Relaxed structures from a DFT study of Mn substituting for Al at the (211) twin boundary in θ-CuAl2

They can include metastable forms and reference structures, such as a clean host or a free molecule. Learned potentials proposed many of the starting structures, and made any amorphous part.

A periodic cell (Al95Cu48Mn, net moment 3.8 μB), relaxed in r2SCAN with the first 24 atoms held:
144
Lattice="6.8402 -4.8015 0 1.689 9.603 0 0 0 28.1067" pbc="T T T"
Cu 1.464 2.077 0.713
Cu 2.308 6.878 0.713
Al 4.456 -0.753 1.02
Al 5.3 4.048 1.02
Al 5.98 -3.622 1.318
Al 6.825 1.18 1.318
Al 1.536 -0.371 1.495
Al 2.381 4.43 1.495
Al 3.8 1.877 1.702
Al 4.644 6.678 1.702
Cu 6.787 -1.255 1.821
Cu 7.631 3.546 1.821
Cu 1.587 2.341 26.371
Cu 2.431 7.142 26.371
Al 5.429 0.671 26.752
Al 6.273 5.473 26.752
Al 0.71 0.084 27.033
Al 1.554 4.885 27.033
Al 2.979 -1.721 27.088
Al 3.823 3.08 27.088
Al 6.177 -1.979 27.387
Al 7.022 2.823 27.387
Cu 3.087 0.707 27.653
Cu 3.932 5.509 27.653
Cu 5.322 0.292 3.057
Cu 6.168 5.094 3.057
Al 1.453 2.051 3.264
Al 2.299 6.852 3.266
Al 5.311 -2.194 3.711
Al 3 -0.578 3.677
Al 6.151 2.609 3.709
Al 3.844 4.225 3.679
Al 7.632 -0.092 4.008
Al 8.477 4.71 4.009
Cu 3.799 1.751 4.241
Cu 4.648 6.555 4.242
Cu 2.289 3.206 5.409
Cu 3.137 8.013 5.404
Al 5.292 0.211 5.61
Al 6.141 5.021 5.614
Al 6.79 -2.443 5.937
Al 7.639 2.361 5.931
Al 2.308 0.74 6.071
Al 3.15 5.545 6.059
Al 4.648 2.897 6.345
Al 3.802 -1.907 6.36
Cu 7.633 -0.117 6.559
Cu 8.482 4.686 6.563
Cu 5.297 -3.449 7.743
Cu 6.133 1.353 7.722
Al 2.283 3.135 7.958
Al 3.138 7.944 7.961
Al 3.793 0.493 8.31
Al 4.636 5.296 8.288
Al 6.127 -1.12 8.365
Al 6.966 3.678 8.352
Al 0.799 0.998 8.703
Al 1.645 5.814 8.677
Cu 3.786 -1.982 8.915
Cu 4.632 2.825 8.89
Cu 2.304 -0.537 10.119
Cu 3.132 4.275 10.068
Al 5.263 -3.533 10.283
Al 6.141 1.322 10.257
Al 1.644 8.198 10.544
Al 0.82 3.402 10.564
Al 3.179 1.824 10.771
Al 4.004 6.564 10.766
Al 4.645 -0.796 11.019
Al 5.415 3.978 11.075
Cu 0.789 0.905 11.246
Cu 1.62 5.727 11.214
Cu 6.103 -2.338 12.31
Cu 6.973 2.462 12.321
Al 2.28 -0.686 12.692
Mn 3.106 4.097 12.726
Al 7.09 -0.104 13.03
Al 4.726 1.763 13.047
Al 7.88 4.719 13.002
Al 5.562 6.502 13.036
Al 1.522 1.956 13.323
Al 2.4 6.727 13.309
Cu 4.641 -0.693 13.581
Cu 5.536 4.095 13.637
Cu 6.241 -2.087 14.767
Cu 7.105 2.679 14.774
Al 3.255 0.739 15.073
Al 4.104 5.526 15.074
Al 1.785 3.6 15.319
Al 2.598 8.387 15.353
Al 6.178 0.346 15.566
Al 7.028 5.147 15.561
Al 3.903 -1.894 15.75
Al 4.753 2.909 15.757
Cu 0.916 1.232 15.858
Cu 1.773 6.032 15.883
Cu 2.381 -0.308 17.11
Cu 3.223 4.495 17.123
Al 6.246 -2.067 17.312
Al 7.098 2.731 17.326
Al 4.702 0.564 17.736
Al 2.393 2.178 17.74
Al 5.547 5.366 17.734
Al 3.24 6.979 17.763
Al 0.07 0.082 18.056
Al 0.912 4.869 18.07
Cu 3.898 -1.767 18.297
Cu 4.747 3.036 18.299
Cu 5.412 -3.216 19.465
Cu 6.257 1.582 19.466
Al 2.406 -0.222 19.664
Al 3.251 4.578 19.67
Al 0.913 2.435 19.982
Al 1.753 7.234 19.989
Al 5.395 -0.751 20.115
Al 6.24 4.051 20.118
Al 3.901 1.895 20.412
Al 4.742 6.697 20.412
Cu 0.063 0.11 20.616
Cu 0.906 4.909 20.626
Cu 2.407 3.439 21.787
Cu 3.25 8.245 21.787
Al 5.414 -3.138 22.018
Al 6.257 1.662 22.021
Al 3.908 -0.499 22.355
Al 1.573 1.115 22.41
Al 4.753 4.302 22.356
Al 2.419 5.917 22.409
Al 6.9 -1.006 22.76
Al 7.743 3.798 22.756
Cu 3.913 1.971 22.961
Cu 4.757 6.774 22.959
Cu 5.401 0.533 24.171
Cu 6.246 5.335 24.168
Al 2.416 3.499 24.323
Al 3.258 8.303 24.321
Al 6.897 -3.394 24.605
Al 7.742 1.408 24.605
Al 4.525 -1.795 24.816
Al 5.369 3.008 24.815
Al 3.07 0.803 25.088
Al 3.915 5.604 25.087
Cu 6.908 -0.912 25.31
Cu 7.751 3.89 25.311

A slab (Al95Cu48Mn, net moment 3.8 μB), relaxed in r2SCAN with the first 24 atoms held:
144
Lattice="6.8402 -4.8015 0 1.689 9.603 0 0 0 39.64" pbc="T T F"
Cu 1.571 2.317 17.955
Cu 2.416 7.118 17.955
Al 5.417 0.649 18.338
Al 6.262 5.45 18.338
Al 0.703 0.057 18.611
Al 1.547 4.858 18.611
Al 2.96 -1.743 18.666
Al 3.805 3.059 18.666
Al 6.166 -2.003 18.966
Al 7.01 2.799 18.966
Cu 3.075 0.682 19.226
Cu 3.92 5.484 19.226
Cu 1.445 2.041 20.403
Cu 2.289 6.843 20.403
Al 4.431 -0.789 20.708
Al 5.276 4.013 20.708
Al 5.963 -3.666 20.989
Al 6.808 1.135 20.989
Al 1.511 -0.405 21.178
Al 2.356 4.396 21.178
Al 3.778 1.839 21.382
Al 4.623 6.64 21.382
Cu 6.763 -1.296 21.505
Cu 7.607 3.505 21.505
Cu 6.272 -1.972 6.477
Cu 7.117 2.829 6.477
Al 3.36 1.129 6.883
Al 4.205 5.931 6.884
Al 6.204 0.478 6.979
Al 7.048 5.279 6.982
Al 1.707 3.536 7.053
Al 2.552 8.337 7.052
Al 4.052 -1.522 7.244
Al 4.897 3.278 7.245
Cu 0.912 1.221 7.472
Cu 1.757 6.023 7.472
Cu 2.39 -0.256 8.72
Cu 3.235 4.545 8.72
Al 6.267 -2.08 8.968
Al 7.111 2.721 8.967
Al 4.766 0.57 9.299
Al 5.61 5.372 9.3
Al 2.396 2.204 9.424
Al 3.241 7.006 9.424
Al 0.069 0.076 9.653
Al 0.914 4.878 9.654
Cu 3.916 -1.745 9.846
Cu 4.761 3.057 9.847
Cu 5.396 -3.217 11.071
Cu 6.241 1.585 11.07
Al 2.409 -0.236 11.268
Al 3.254 4.566 11.269
Al 0.892 2.428 11.59
Al 1.736 7.229 11.59
Al 5.387 -0.745 11.685
Al 6.232 4.056 11.685
Al 3.903 1.906 11.991
Al 4.748 6.708 11.992
Cu 0.053 0.097 12.216
Cu 0.898 4.899 12.217
Cu 2.397 3.428 13.382
Cu 3.241 8.23 13.381
Al 5.398 -3.159 13.615
Al 6.243 1.642 13.615
Al 3.895 -0.514 13.93
Al 4.74 4.288 13.93
Al 1.565 1.105 13.999
Al 2.409 5.907 13.999
Al 6.889 -1.025 14.344
Al 7.733 3.776 14.344
Cu 3.903 1.957 14.551
Cu 4.747 6.759 14.552
Cu 5.387 0.511 15.749
Cu 6.231 5.312 15.748
Al 2.401 3.474 15.912
Al 3.245 8.276 15.912
Al 6.879 -3.411 16.192
Al 7.724 1.39 16.192
Al 4.512 -1.813 16.405
Al 5.357 2.988 16.405
Al 3.059 0.782 16.672
Al 3.903 5.584 16.672
Cu 6.893 -0.93 16.896
Cu 7.738 3.872 16.895
Cu 5.306 0.257 22.736
Cu 6.15 5.054 22.738
Al 1.439 2.01 22.947
Al 2.282 6.814 22.948
Al 5.286 -2.233 23.38
Al 2.982 -0.619 23.353
Al 6.132 2.571 23.38
Al 3.822 4.181 23.357
Al 7.623 -0.134 23.682
Al 8.465 4.669 23.692
Cu 3.785 1.707 23.927
Cu 4.629 6.506 23.924
Cu 2.281 3.162 25.1
Cu 3.13 7.97 25.087
Al 5.288 0.164 25.286
Al 6.134 4.96 25.288
Al 6.773 -2.49 25.59
Al 7.635 2.317 25.604
Al 2.298 0.703 25.75
Al 3.132 5.501 25.741
Al 3.799 -1.965 26.026
Al 4.634 2.84 26.034
Cu 7.628 -0.158 26.218
Cu 8.486 4.641 26.255
Cu 5.298 -3.513 27.408
Cu 6.145 1.304 27.395
Al 3.139 7.9 27.648
Al 2.296 3.111 27.67
Al 3.805 0.438 27.949
Al 6.111 -1.167 27.992
Al 6.99 3.618 28.037
Al 4.651 5.237 27.958
Al 0.819 0.973 28.395
Al 1.651 5.736 28.375
Cu 3.796 -2.039 28.55
Cu 4.664 2.764 28.575
Cu 2.346 -0.572 29.786
Cu 3.196 4.261 29.788
Al 5.343 -3.536 29.984
Al 6.181 1.226 29.968
Mn 0.746 3.374 30.127
Al 1.655 8.179 30.206
Al 3.115 1.776 30.29
Al 4.048 6.56 30.344
Al 4.7 -0.929 30.664
Al 5.539 3.897 30.662
Cu 0.791 0.866 30.94
Cu 1.667 5.757 30.911
Cu 6.152 -2.451 32.198
Cu 6.993 2.38 32.175
Al 2.483 -0.342 32.386
Al 3.301 4.485 32.371
Al 6.95 -0.125 32.497
Al 4.597 1.631 32.612
Al 7.793 4.685 32.609
Al 1.779 2.339 32.657
Al 5.46 6.452 32.682
Al 2.613 7.129 32.755
Cu 5.506 3.991 33.149
Cu 4.693 -0.807 33.165

A slab (Al95Cu48Mn, net moment 3.9 μB), relaxed in r2SCAN with the first 24 atoms held:
144
Lattice="6.8402 -4.8015 0 1.689 9.603 0 0 0 39.64" pbc="T T F"
Cu 1.571 2.317 17.955
Cu 2.416 7.118 17.955
Al 5.417 0.649 18.338
Al 6.262 5.45 18.338
Al 0.703 0.057 18.611
Al 1.547 4.858 18.611
Al 2.96 -1.743 18.666
Al 3.805 3.059 18.666
Al 6.166 -2.003 18.966
Al 7.01 2.799 18.966
Cu 3.075 0.682 19.226
Cu 3.92 5.484 19.226
Cu 1.445 2.041 20.403
Cu 2.289 6.843 20.403
Al 4.431 -0.789 20.708
Al 5.276 4.013 20.708
Al 5.963 -3.666 20.989
Al 6.808 1.135 20.989
Al 1.511 -0.405 21.178
Al 2.356 4.396 21.178
Al 3.778 1.839 21.382
Al 4.623 6.64 21.382
Cu 6.763 -1.296 21.505
Cu 7.607 3.505 21.505
Cu 6.273 -1.974 6.478
Cu 7.117 2.827 6.477
Al 3.359 1.127 6.884
Al 4.205 5.929 6.885
Al 6.204 0.476 6.981
Al 7.049 5.277 6.982
Al 1.708 3.534 7.052
Al 2.552 8.336 7.053
Al 4.052 -1.524 7.245
Al 4.897 3.276 7.245
Cu 0.912 1.219 7.473
Cu 1.757 6.021 7.471
Cu 2.39 -0.258 8.72
Cu 3.235 4.543 8.72
Al 6.267 -2.082 8.968
Al 7.111 2.719 8.968
Al 4.766 0.568 9.3
Al 5.61 5.37 9.301
Al 2.396 2.202 9.424
Al 3.241 7.004 9.424
Al 0.069 0.074 9.654
Al 0.914 4.876 9.654
Cu 3.916 -1.747 9.847
Cu 4.761 3.055 9.847
Cu 5.396 -3.218 11.071
Cu 6.241 1.583 11.071
Al 2.409 -0.238 11.269
Al 3.254 4.564 11.269
Al 0.892 2.426 11.59
Al 1.737 7.227 11.59
Al 5.387 -0.746 11.685
Al 6.232 4.055 11.685
Al 3.904 1.905 11.992
Al 4.748 6.706 11.992
Cu 0.053 0.095 12.217
Cu 0.898 4.897 12.217
Cu 2.397 3.426 13.382
Cu 3.242 8.228 13.382
Al 5.399 -3.161 13.615
Al 6.243 1.64 13.615
Al 3.896 -0.515 13.93
Al 4.74 4.287 13.93
Al 1.565 1.103 13.999
Al 2.41 5.905 13.999
Al 6.888 -1.027 14.344
Al 7.733 3.775 14.345
Cu 3.903 1.956 14.552
Cu 4.748 6.758 14.552
Cu 5.387 0.509 15.749
Cu 6.232 5.311 15.748
Al 2.401 3.474 15.912
Al 3.246 8.276 15.912
Al 6.879 -3.412 16.192
Al 7.724 1.389 16.192
Al 4.513 -1.815 16.405
Al 5.358 2.986 16.405
Al 3.06 0.781 16.673
Al 3.904 5.583 16.672
Cu 6.894 -0.931 16.895
Cu 7.739 3.871 16.895
Cu 5.306 0.256 22.736
Cu 6.15 5.057 22.739
Al 1.433 2.01 22.948
Al 2.281 6.812 22.947
Al 5.287 -2.23 23.381
Al 2.981 -0.616 23.355
Al 6.129 2.571 23.383
Al 3.825 4.185 23.359
Al 7.615 -0.129 23.692
Al 8.457 4.669 23.689
Cu 3.781 1.71 23.923
Cu 4.626 6.512 23.924
Cu 2.275 3.169 25.089
Cu 3.115 7.972 25.084
Al 5.284 0.176 25.291
Al 6.123 4.973 25.289
Al 6.773 -2.474 25.613
Al 7.618 2.321 25.609
Al 2.285 0.703 25.74
Al 3.125 5.508 25.744
Al 3.783 -1.945 26.026
Al 4.627 2.849 26.032
Cu 7.623 -0.149 26.241
Cu 8.466 4.652 26.242
Cu 5.273 -3.484 27.406
Cu 6.127 1.322 27.417
Al 3.123 7.925 27.645
Al 2.276 3.126 27.659
Al 3.779 0.459 27.946
Al 6.1 -1.149 28.019
Al 6.94 3.652 28.02
Al 4.609 5.265 27.981
Al 0.785 0.98 28.369
Al 1.636 5.77 28.382
Cu 3.773 -2.004 28.568
Cu 4.615 2.803 28.576
Cu 2.288 -0.549 29.812
Cu 3.134 4.252 29.876
Al 5.318 -3.488 29.971
Al 6.146 1.305 29.989
Al 0.739 3.441 30.195
Al 1.592 8.258 30.179
Al 3.163 1.748 30.296
Al 3.998 6.587 30.331
Al 4.644 -0.871 30.679
Al 5.52 3.973 30.659
Cu 0.784 0.987 30.912
Cu 1.62 5.8 30.932
Cu 6.178 -2.331 32.161
Cu 6.973 2.477 32.151
Al 2.477 -0.086 32.421
Mn 1.993 2.641 32.505
Al 3.355 4.829 32.507
Al 6.978 -0.021 32.649
Al 7.777 4.807 32.582
Al 4.631 1.7 32.658
Al 5.497 6.544 32.667
Al 2.592 7.377 32.702
Cu 4.676 -0.74 33.166
Cu 5.498 4.063 33.171

A slab (Al95Cu48Mn, net moment 4.2 μB), relaxed in r2SCAN with the first 24 atoms held:
144
Lattice="6.8402 -4.8015 0 1.689 9.603 0 0 0 39.64" pbc="T T F"
Cu 1.571 2.317 17.955
Cu 2.416 7.118 17.955
Al 5.417 0.649 18.338
Al 6.262 5.45 18.338
Al 0.703 0.057 18.611
Al 1.547 4.858 18.611
Al 2.96 -1.743 18.666
Al 3.805 3.059 18.666
Al 6.166 -2.003 18.966
Al 7.01 2.799 18.966
Cu 3.075 0.682 19.226
Cu 3.92 5.484 19.226
Cu 1.445 2.041 20.403
Cu 2.289 6.843 20.403
Al 4.431 -0.789 20.708
Al 5.276 4.013 20.708
Al 5.963 -3.666 20.989
Al 6.808 1.135 20.989
Al 1.511 -0.405 21.178
Al 2.356 4.396 21.178
Al 3.778 1.839 21.382
Al 4.623 6.64 21.382
Cu 6.763 -1.296 21.505
Cu 7.607 3.505 21.505
Cu 6.272 -1.974 6.478
Cu 7.116 2.827 6.478
Al 3.36 1.128 6.886
Al 4.204 5.929 6.886
Al 6.204 0.475 6.982
Al 7.048 5.277 6.982
Al 1.706 3.534 7.054
Al 2.55 8.336 7.054
Al 4.052 -1.524 7.245
Al 4.896 3.278 7.245
Cu 0.912 1.219 7.473
Cu 1.756 6.021 7.473
Cu 2.39 -0.258 8.721
Cu 3.234 4.543 8.721
Al 6.266 -2.082 8.969
Al 7.11 2.719 8.969
Al 4.765 0.568 9.301
Al 5.61 5.369 9.3
Al 2.396 2.202 9.425
Al 3.24 7.003 9.425
Al 0.069 0.074 9.655
Al 0.913 4.876 9.654
Cu 3.916 -1.747 9.847
Cu 4.76 3.055 9.847
Cu 5.395 -3.219 11.072
Cu 6.24 1.583 11.072
Al 2.409 -0.237 11.269
Al 3.253 4.564 11.269
Al 0.891 2.426 11.591
Al 1.736 7.227 11.591
Al 5.387 -0.747 11.686
Al 6.231 4.055 11.686
Al 3.903 1.905 11.992
Al 4.747 6.706 11.992
Cu 0.053 0.095 12.217
Cu 0.897 4.897 12.217
Cu 2.397 3.427 13.382
Cu 3.241 8.228 13.382
Al 5.398 -3.161 13.615
Al 6.243 1.641 13.616
Al 3.895 -0.515 13.931
Al 4.74 4.287 13.931
Al 1.565 1.103 13.999
Al 2.41 5.905 13.999
Al 6.888 -1.027 14.344
Al 7.733 3.774 14.344
Cu 3.903 1.956 14.552
Cu 4.747 6.758 14.552
Cu 5.387 0.509 15.748
Cu 6.231 5.311 15.748
Al 2.401 3.474 15.912
Al 3.246 8.276 15.912
Al 6.879 -3.412 16.192
Al 7.724 1.389 16.192
Al 4.513 -1.815 16.406
Al 5.357 2.987 16.405
Al 3.059 0.781 16.673
Al 3.904 5.582 16.673
Cu 6.894 -0.93 16.895
Cu 7.739 3.871 16.895
Cu 5.305 0.254 22.739
Cu 6.151 5.055 22.739
Al 1.437 2.012 22.946
Al 2.281 6.815 22.945
Al 5.29 -2.233 23.386
Al 2.983 -0.617 23.352
Al 6.134 2.569 23.385
Al 3.827 4.186 23.352
Al 7.615 -0.128 23.687
Al 8.462 4.673 23.689
Cu 3.784 1.711 23.923
Cu 4.63 6.511 23.924
Cu 2.277 3.177 25.076
Cu 3.121 7.973 25.08
Al 5.277 0.169 25.292
Al 6.13 4.975 25.293
Al 6.779 -2.482 25.613
Al 7.622 2.324 25.616
Al 2.281 0.708 25.734
Al 3.13 5.51 25.742
Al 3.787 -1.957 26.03
Al 4.634 2.852 26.027
Cu 7.619 -0.153 26.237
Cu 8.466 4.645 26.238
Cu 5.287 -3.497 27.424
Cu 6.126 1.316 27.414
Al 2.298 3.139 27.633
Al 3.128 7.924 27.644
Al 6.117 -1.159 28.034
Al 3.787 0.466 27.957
Al 4.632 5.268 27.966
Al 6.976 3.636 28.058
Al 0.809 0.99 28.338
Al 1.636 5.786 28.357
Cu 3.785 -2.013 28.569
Cu 4.632 2.801 28.569
Cu 2.295 -0.535 29.77
Cu 3.155 4.279 29.781
Al 5.304 -3.524 29.999
Al 6.136 1.295 29.985
Al 0.796 3.435 30.199
Al 3.155 1.787 30.329
Al 1.613 8.248 30.275
Al 4.006 6.586 30.363
Al 4.642 -0.856 30.648
Al 5.493 3.933 30.709
Cu 0.796 0.989 30.852
Cu 1.623 5.762 30.888
Cu 6.141 -2.326 32.109
Cu 6.975 2.413 32.174
Al 2.391 -0.346 32.371
Al 3.249 4.45 32.392
Al 6.95 -0.05 32.582
Al 4.579 1.68 32.653
Mn 7.941 4.76 32.739
Al 5.512 6.414 32.654
Al 1.687 2.295 32.762
Al 2.555 7.094 32.788
Cu 4.641 -0.765 33.132
Cu 5.498 4.009 33.169

A slab (Al95Cu48Mn, net moment 3.7 μB), relaxed in r2SCAN with the first 24 atoms held:
144
Lattice="6.8402 -4.8015 0 1.689 9.603 0 0 0 39.64" pbc="T T F"
Cu 1.571 2.317 17.955
Cu 2.416 7.118 17.955
Al 5.417 0.649 18.338
Al 6.262 5.45 18.338
Al 0.703 0.057 18.611
Al 1.547 4.858 18.611
Al 2.96 -1.743 18.666
Al 3.805 3.059 18.666
Al 6.166 -2.003 18.966
Al 7.01 2.799 18.966
Cu 3.075 0.682 19.226
Cu 3.92 5.484 19.226
Cu 1.445 2.041 20.403
Cu 2.289 6.843 20.403
Al 4.431 -0.789 20.708
Al 5.276 4.013 20.708
Al 5.963 -3.666 20.989
Al 6.808 1.135 20.989
Al 1.511 -0.405 21.178
Al 2.356 4.396 21.178
Al 3.778 1.839 21.382
Al 4.623 6.64 21.382
Cu 6.763 -1.296 21.505
Cu 7.607 3.505 21.505
Cu 6.272 -1.973 6.477
Cu 7.117 2.829 6.477
Al 3.36 1.128 6.884
Al 4.205 5.931 6.885
Al 6.204 0.477 6.979
Al 7.048 5.279 6.981
Al 1.707 3.536 7.054
Al 2.551 8.337 7.053
Al 4.052 -1.522 7.244
Al 4.897 3.278 7.245
Cu 0.912 1.221 7.472
Cu 1.757 6.022 7.472
Cu 2.39 -0.257 8.72
Cu 3.235 4.545 8.72
Al 6.267 -2.081 8.968
Al 7.111 2.721 8.968
Al 4.766 0.569 9.299
Al 5.61 5.371 9.3
Al 2.396 2.203 9.425
Al 3.24 7.005 9.425
Al 0.069 0.076 9.654
Al 0.914 4.878 9.654
Cu 3.916 -1.746 9.847
Cu 4.761 3.056 9.847
Cu 5.396 -3.217 11.071
Cu 6.241 1.584 11.071
Al 2.409 -0.236 11.268
Al 3.253 4.565 11.268
Al 0.892 2.427 11.591
Al 1.736 7.229 11.591
Al 5.387 -0.745 11.685
Al 6.232 4.056 11.686
Al 3.903 1.906 11.992
Al 4.747 6.707 11.991
Cu 0.053 0.097 12.217
Cu 0.898 4.898 12.217
Cu 2.397 3.428 13.383
Cu 3.242 8.229 13.382
Al 5.399 -3.16 13.615
Al 6.243 1.642 13.615
Al 3.896 -0.514 13.931
Al 4.74 4.288 13.93
Al 1.566 1.104 13.999
Al 2.41 5.906 13.999
Al 6.888 -1.026 14.344
Al 7.733 3.776 14.344
Cu 3.903 1.957 14.551
Cu 4.748 6.758 14.551
Cu 5.387 0.51 15.748
Cu 6.231 5.312 15.749
Al 2.401 3.474 15.912
Al 3.246 8.276 15.912
Al 6.879 -3.412 16.192
Al 7.724 1.39 16.192
Al 4.513 -1.814 16.405
Al 5.358 2.988 16.405
Al 3.059 0.781 16.673
Al 3.903 5.583 16.672
Cu 6.894 -0.93 16.896
Cu 7.739 3.872 16.895
Cu 5.306 0.254 22.737
Cu 6.152 5.055 22.738
Al 1.436 2.009 22.946
Al 2.282 6.81 22.946
Al 5.291 -2.233 23.385
Al 2.983 -0.619 23.352
Al 6.132 2.568 23.384
Al 3.828 4.184 23.353
Al 7.616 -0.133 23.688
Al 8.461 4.669 23.69
Cu 3.782 1.706 23.922
Cu 4.632 6.513 23.922
Cu 2.278 3.168 25.082
Cu 3.122 7.971 25.079
Al 5.277 0.163 25.288
Al 6.13 4.971 25.292
Al 6.78 -2.489 25.615
Al 7.626 2.315 25.615
Al 2.285 0.702 25.744
Al 3.128 5.504 25.73
Al 3.783 -1.966 26.039
Al 4.634 2.844 26.02
Cu 7.616 -0.163 26.232
Cu 8.469 4.641 26.238
Cu 5.292 -3.498 27.42
Cu 6.122 1.303 27.404
Al 2.278 3.111 27.637
Al 3.133 7.923 27.649
Al 4.631 5.26 27.943
Al 6.121 -1.168 28.05
Al 3.783 0.45 27.977
Al 6.961 3.638 28.05
Al 1.627 5.787 28.341
Al 0.795 0.966 28.373
Cu 3.782 -2.028 28.583
Cu 4.632 2.785 28.561
Cu 3.132 4.272 29.726
Cu 2.305 -0.549 29.806
Al 5.311 -3.55 29.995
Al 6.139 1.288 29.985
Al 0.792 3.432 30.233
Al 1.627 8.231 30.225
Al 3.186 1.795 30.363
Al 4 6.537 30.358
Al 4.664 -0.893 30.661
Al 5.459 3.915 30.711
Cu 0.81 0.978 30.926
Cu 1.608 5.771 30.865
Cu 6.133 -2.37 32.176
Cu 7.006 2.433 32.162
Al 2.441 -0.314 32.414
Mn 3.313 4.517 32.375
Al 7.882 4.735 32.639
Al 7.067 -0.055 32.669
Al 4.584 1.78 32.733
Al 5.426 6.482 32.731
Al 1.784 2.387 32.767
Al 2.603 7.089 32.78
Cu 4.707 -0.692 33.123
Cu 5.599 4.058 33.23

A slab (Al95Cu48Mn, net moment 3.9 μB), relaxed in r2SCAN with the first 24 atoms held:
144
Lattice="6.8402 -4.8015 0 1.689 9.603 0 0 0 39.64" pbc="T T F"
Cu 1.571 2.317 17.955
Cu 2.416 7.118 17.955
Al 5.417 0.649 18.338
Al 6.262 5.45 18.338
Al 0.703 0.057 18.611
Al 1.547 4.858 18.611
Al 2.96 -1.743 18.666
Al 3.805 3.059 18.666
Al 6.166 -2.003 18.966
Al 7.01 2.799 18.966
Cu 3.075 0.682 19.226
Cu 3.92 5.484 19.226
Cu 1.445 2.041 20.403
Cu 2.289 6.843 20.403
Al 4.431 -0.789 20.708
Al 5.276 4.013 20.708
Al 5.963 -3.666 20.989
Al 6.808 1.135 20.989
Al 1.511 -0.405 21.178
Al 2.356 4.396 21.178
Al 3.778 1.839 21.382
Al 4.623 6.64 21.382
Cu 6.763 -1.296 21.505
Cu 7.607 3.505 21.505
Cu 6.271 -1.975 6.477
Cu 7.116 2.826 6.477
Al 3.358 1.126 6.882
Al 4.204 5.928 6.884
Al 6.202 0.475 6.98
Al 7.047 5.276 6.981
Al 1.706 3.533 7.052
Al 2.55 8.335 7.052
Al 4.051 -1.526 7.245
Al 4.895 3.275 7.245
Cu 0.911 1.218 7.471
Cu 1.756 6.02 7.471
Cu 2.389 -0.259 8.719
Cu 3.233 4.542 8.72
Al 6.266 -2.083 8.967
Al 7.11 2.718 8.967
Al 4.765 0.568 9.299
Al 5.609 5.369 9.3
Al 2.395 2.201 9.423
Al 3.24 7.003 9.423
Al 0.068 0.074 9.653
Al 0.913 4.875 9.654
Cu 3.915 -1.747 9.847
Cu 4.76 3.054 9.847
Cu 5.395 -3.219 11.07
Cu 6.24 1.582 11.071
Al 2.408 -0.238 11.268
Al 3.253 4.564 11.269
Al 0.891 2.425 11.59
Al 1.736 7.226 11.59
Al 5.386 -0.747 11.685
Al 6.231 4.054 11.685
Al 3.902 1.904 11.992
Al 4.747 6.705 11.992
Cu 0.053 0.095 12.216
Cu 0.897 4.896 12.217
Cu 2.396 3.426 13.382
Cu 3.241 8.227 13.381
Al 5.398 -3.162 13.614
Al 6.242 1.64 13.615
Al 3.895 -0.515 13.93
Al 4.739 4.286 13.93
Al 1.565 1.102 13.999
Al 2.409 5.904 13.999
Al 6.888 -1.028 14.344
Al 7.733 3.774 14.345
Cu 3.902 1.956 14.552
Cu 4.747 6.757 14.552
Cu 5.387 0.509 15.748
Cu 6.231 5.31 15.747
Al 2.401 3.474 15.912
Al 3.246 8.275 15.912
Al 6.879 -3.413 16.192
Al 7.723 1.389 16.192
Al 4.512 -1.815 16.405
Al 5.357 2.987 16.405
Al 3.059 0.781 16.673
Al 3.904 5.582 16.673
Cu 6.894 -0.931 16.895
Cu 7.738 3.871 16.895
Cu 5.308 0.255 22.738
Cu 6.15 5.058 22.739
Al 1.438 2.013 22.949
Al 2.277 6.814 22.949
Al 5.288 -2.23 23.386
Al 2.981 -0.611 23.36
Al 6.128 2.572 23.381
Al 3.823 4.187 23.358
Al 7.615 -0.136 23.696
Al 8.456 4.677 23.691
Cu 3.781 1.713 23.918
Cu 4.625 6.518 23.92
Cu 2.276 3.167 25.098
Cu 3.11 7.982 25.075
Al 5.275 0.172 25.291
Al 6.125 4.987 25.289
Al 6.774 -2.474 25.624
Al 7.621 2.323 25.61
Al 3.116 5.516 25.727
Al 2.293 0.703 25.752
Al 3.773 -1.94 26.029
Al 4.632 2.857 26.016
Cu 7.621 -0.157 26.248
Cu 8.463 4.658 26.248
Cu 5.274 -3.476 27.417
Cu 6.11 1.317 27.398
Al 3.106 7.932 27.64
Al 2.283 3.115 27.673
Al 4.611 5.288 27.944
Al 6.092 -1.147 28.036
Al 3.752 0.499 28.008
Al 6.938 3.653 28.019
Al 0.778 0.985 28.397
Al 1.595 5.796 28.366
Cu 4.627 2.839 28.541
Cu 3.752 -1.99 28.557
Cu 2.229 -0.554 29.806
Cu 3.108 4.311 29.771
Al 5.235 -3.509 29.976
Al 6.074 1.311 29.975
Al 0.781 3.407 30.208
Al 1.553 8.237 30.21
Al 3.937 6.591 30.304
Mn 3.188 1.775 30.388
Al 4.585 -0.828 30.652
Al 5.417 3.918 30.684
Cu 0.705 0.963 30.931
Cu 1.551 5.784 30.915
Cu 6.046 -2.332 32.142
Cu 6.946 2.461 32.209
Al 2.412 -0.209 32.391
Al 3.212 4.484 32.363
Al 6.903 -0.041 32.598
Al 7.718 4.788 32.606
Al 5.362 6.533 32.633
Al 4.55 1.747 32.717
Al 1.643 2.388 32.736
Al 2.577 7.206 32.701
Cu 4.609 -0.705 33.168
Cu 5.443 4.091 33.178
